Relaxed structures: Pnma LaAsTe(100) on Pmc21 AlInN2(010) [wurtzite (10-10)]

2 cells of LaAsTe(100) on 5 of AlInN2(010), with [010] along [201]; the film is strained by +1.5% and +0.4% in the plane and −0.6% along its normal. The learned potential PET-MAD placed the film on the substrate, for up to three pairs of terminations. DFT then relaxed up to 6 Å on each side of the interface, with the rest of the substrate held and the rest of the film rigid, and the same atoms of each slab alone.

The interface (40 Al, 24 As, 40 In, 24 La, 80 N and 24 Te atoms), relaxed in r2SCAN+rVV10:
232
Lattice="-6.5761 5.3682 0 -3.288 -10.7364 0 0 0 60.48" pbc="T T F"
N -6.577 -7.602 7.358
N -3.288 -7.602 7.358
N -6.577 -2.234 7.358
N -3.288 -2.234 7.358
N -6.577 3.134 7.358
In -6.578 -5.567 7.516
In -3.29 -5.567 7.516
In -6.578 -0.199 7.516
In -3.29 -0.199 7.516
In -6.578 5.17 7.516
Al -4.932 -8.075 8.141
Al -8.22 -2.707 8.141
Al -4.932 -2.707 8.141
Al -1.644 -2.707 8.141
Al -4.932 2.661 8.141
N -8.222 -4.585 8.38
N -4.934 -4.585 8.38
N -1.646 -4.585 8.38
N -4.934 0.783 8.38
N -1.646 0.783 8.38
N -4.933 -7.261 9.906
N -8.221 -1.893 9.906
N -4.933 -1.893 9.906
N -1.645 -1.893 9.906
N -4.933 3.475 9.906
Al -8.22 -5.391 10.121
Al -4.932 -5.391 10.121
Al -8.22 -0.023 10.121
Al -4.932 -0.023 10.121
Al -1.644 -0.023 10.121
N -3.289 -10.227 10.936
N -6.577 -4.859 10.936
N -3.289 -4.859 10.936
N -6.577 0.509 10.936
N -3.289 0.509 10.936
In -6.577 -8.043 11
In -3.289 -8.043 11
In -6.577 -2.675 11
In -3.289 -2.675 11
In -6.577 2.694 11
In -6.576 -5.372 13.031
In -3.288 -5.372 13.031
In -6.576 -0.004 13.031
In -3.288 -0.004 13.031
In -6.576 5.364 13.031
N -6.576 -7.554 13.111
N -3.288 -7.554 13.111
N -6.576 -2.185 13.111
N -3.288 -2.185 13.111
N -6.576 3.183 13.111
Al -4.932 -8.063 13.974
Al -8.22 -2.695 13.974
Al -4.932 -2.695 13.974
Al -1.644 -2.695 13.974
Al -4.932 2.673 13.974
N -8.22 -4.572 14.127
N -4.932 -4.572 14.127
N -1.644 -4.572 14.127
N -4.932 0.796 14.127
N -1.644 0.796 14.127
N -4.932 -7.256 15.67
N -8.22 -1.888 15.67
N -4.932 -1.888 15.67
N -1.644 -1.888 15.67
N -4.932 3.481 15.67
Al -8.22 -5.379 15.823
Al -4.932 -5.379 15.823
Al -8.22 -0.011 15.823
Al -4.932 -0.011 15.823
Al -1.644 -0.011 15.823
N -3.288 -10.238 16.686
N -6.576 -4.87 16.686
N -3.288 -4.87 16.686
N -6.576 0.499 16.686
N -3.288 0.499 16.686
In -3.288 -8.056 16.766
In -6.576 -2.688 16.766
In -3.288 -2.688 16.766
In -6.576 2.68 16.766
In -3.288 2.68 16.766
In -6.576 -5.372 18.793
In -3.288 -5.372 18.793
In -6.576 -0.004 18.793
In -3.288 -0.004 18.793
In -6.576 5.364 18.793
N -6.576 -7.554 18.873
N -3.288 -7.554 18.873
N -6.576 -2.185 18.873
N -3.288 -2.185 18.873
N -6.576 3.183 18.873
Al -4.932 -8.063 19.736
Al -8.22 -2.695 19.736
Al -4.932 -2.695 19.736
Al -1.644 -2.695 19.736
Al -4.932 2.673 19.736
N -8.22 -4.572 19.889
N -4.932 -4.572 19.889
N -1.644 -4.572 19.889
N -4.932 0.796 19.889
N -1.644 0.796 19.889
N -4.932 -7.256 21.432
N -8.22 -1.888 21.432
N -4.932 -1.888 21.432
N -1.644 -1.888 21.432
N -4.932 3.481 21.432
Al -8.22 -5.379 21.585
Al -4.932 -5.379 21.585
Al -8.22 -0.011 21.585
Al -4.932 -0.011 21.585
Al -1.644 -0.011 21.585
N -3.288 -10.238 22.448
N -6.576 -4.87 22.448
N -3.288 -4.87 22.448
N -6.576 0.499 22.448
N -3.288 0.499 22.448
In -3.288 -8.056 22.528
In -6.576 -2.688 22.528
In -3.288 -2.688 22.528
In -6.576 2.68 22.528
In -3.288 2.68 22.528
In -6.579 -5.383 24.541
In -0.028 -0.028 24.502
N -6.619 -7.565 24.649
N -3.288 -7.533 24.608
In -3.298 -5.349 24.573
N -6.575 -2.166 24.642
In -6.555 0.013 24.583
In -3.316 -0.009 24.557
N -6.592 3.174 24.647
N -3.299 -2.188 24.66
Al -4.918 -8.068 25.431
N -8.263 -4.561 25.54
Al -8.229 -2.68 25.478
Al -4.956 -2.705 25.522
Al -1.649 -2.731 25.518
Al -4.984 2.663 25.534
N -4.97 -4.571 25.622
N -1.636 -4.596 25.632
N -1.641 0.785 25.602
N -4.9 0.788 25.722
N -4.951 -7.239 27.097
Al -8.312 -5.273 27.23
N -8.214 -1.918 27.202
N -1.621 -1.938 27.242
N -4.942 -1.946 27.293
Al -1.592 -0.06 27.27
N -5.025 3.515 27.315
Al -4.991 -5.358 27.358
Al -8.194 -0.022 27.39
Al -4.928 -0.057 27.47
In -3.278 2.524 27.995
N -6.684 -4.883 28.138
N -3.308 -4.934 28.095
In -3.283 -2.882 28.224
N -6.564 0.417 28.184
N -3.17 0.431 28.248
N -3.328 -10.147 28.261
In -3.315 -7.871 28.319
In -6.625 -2.735 28.372
In -6.644 2.476 28.452
La -7.83 -5.987 30.005
La -1.703 0.68 30.22
Te -4.791 -6.83 30.708
As -7.166 3.426 30.961
Te -7.927 -3.132 31.082
As -4.484 1.381 31.395
Te -4.44 -2.42 32.187
As -5.351 3.27 32.616
Te -1.641 -5.103 32.653
As -2.651 0.957 33.085
La -3.272 -7.718 33.522
La -6.339 -4.734 33.52
La -1.742 -2.178 33.921
La -5.355 0.108 33.997
Te -6.216 -7.811 34.838
As -3.417 -4.87 34.754
Te -9.507 -5.179 34.983
As -7.104 -2.196 35.153
As -2.681 -6.712 36.409
As -5.969 -4.028 36.409
Te -3.408 -0.929 36.442
Te -6.696 1.755 36.442
La -4.677 -9.196 37.469
La -7.965 -6.512 37.469
La -3.033 -3.83 37.888
La -6.321 -1.146 37.888
Te -5.053 -6.295 38.914
Te -8.341 -3.611 38.914
As -1.038 -1.341 38.947
As -4.326 1.343 38.947
As -2.158 0.593 40.336
As -5.446 3.277 40.336
Te -4.72 -2.509 40.368
Te -8.008 0.175 40.368
La -3.452 -7.661 41.398
La -6.74 -4.977 41.398
La -1.807 -2.295 41.814
La -5.095 0.389 41.814
Te -6.368 -7.877 42.841
Te -9.656 -5.193 42.841
As -3.805 -4.776 42.873
As -7.093 -2.092 42.873
As -2.681 -6.712 44.263
As -5.969 -4.028 44.263
Te -3.408 -0.929 44.296
Te -6.696 1.755 44.296
La -4.677 -9.196 45.323
La -7.965 -6.512 45.323
La -3.033 -3.83 45.741
La -6.321 -1.146 45.741
Te -5.053 -6.295 46.768
Te -8.341 -3.611 46.768
As -1.038 -1.341 46.801
As -4.326 1.343 46.801
As -2.14 0.618 48.164
As -5.428 3.302 48.164
Te -4.666 -2.465 48.264
Te -7.954 0.219 48.264
La -3.487 -7.726 49.251
La -6.775 -5.042 49.251
La -1.687 -2.18 49.651
La -4.975 0.504 49.651
Te -6.335 -7.846 50.627
Te -9.623 -5.162 50.627
As -3.79 -4.756 50.611
As -7.078 -2.072 50.611
As -2.61 -6.662 52.035
As -5.898 -3.978 52.035
Te -3.315 -0.821 52.331
Te -6.603 1.863 52.331
La -3.016 -3.812 53.127
La -6.304 -1.128 53.127

The strained slab of Pnma LaAsTe(100) alone (24 As, 24 La and 24 Te atoms), relaxed in r2SCAN+rVV10:
72
Lattice="-6.5761 5.3682 0 -3.288 -10.7364 0 0 0 38.4" pbc="T T F"
La -4.754 -9.19 7.681
La -8.042 -6.506 7.681
Te -5.067 -6.217 8.518
Te -8.355 -3.533 8.518
As -1.069 -1.324 8.795
As -4.357 1.36 8.795
Te -4.765 -2.5 10.19
Te -8.053 0.184 10.19
As -2.227 0.618 10.279
As -5.515 3.302 10.279
La -3.414 -7.546 11.147
La -6.702 -4.862 11.147
La -1.942 -2.398 11.586
La -5.23 0.286 11.586
Te -6.417 -7.876 12.48
Te -9.704 -5.192 12.48
As -3.877 -4.749 12.598
As -7.165 -2.065 12.597
As -2.752 -6.717 14.005
As -6.04 -4.033 14.005
Te -3.479 -0.934 14.037
Te -6.767 1.75 14.037
La -4.749 -9.201 15.065
La -8.037 -6.517 15.065
La -3.104 -3.835 15.483
La -6.392 -1.15 15.483
Te -5.124 -6.3 16.51
Te -8.412 -3.616 16.51
As -1.109 -1.346 16.543
As -4.397 1.338 16.543
As -2.229 0.588 17.932
As -5.517 3.272 17.932
Te -4.792 -2.514 17.963
Te -8.08 0.17 17.963
La -3.524 -7.666 18.993
La -6.812 -4.982 18.993
La -1.879 -2.3 19.41
La -5.167 0.385 19.41
Te -6.439 -7.882 20.437
Te -9.727 -5.198 20.437
As -3.876 -4.781 20.469
As -7.164 -2.097 20.469
As -2.752 -6.717 21.858
As -6.04 -4.033 21.858
Te -3.479 -0.934 21.891
Te -6.767 1.75 21.891
La -4.749 -9.201 22.918
La -8.037 -6.517 22.918
La -3.104 -3.835 23.337
La -6.392 -1.15 23.337
Te -5.124 -6.3 24.364
Te -8.412 -3.616 24.364
As -1.109 -1.346 24.396
As -4.397 1.338 24.396
As -2.211 0.613 25.76
As -5.5 3.297 25.76
Te -4.737 -2.47 25.859
Te -8.025 0.215 25.859
La -3.558 -7.731 26.846
La -6.846 -5.047 26.846
La -1.758 -2.184 27.246
La -5.046 0.5 27.246
Te -6.406 -7.851 28.223
Te -9.694 -5.166 28.223
As -3.861 -4.761 28.207
As -7.149 -2.077 28.207
As -2.682 -6.667 29.631
As -5.97 -3.983 29.631
Te -3.386 -0.826 29.927
Te -6.674 1.858 29.927
La -3.087 -3.817 30.723
La -6.375 -1.133 30.723
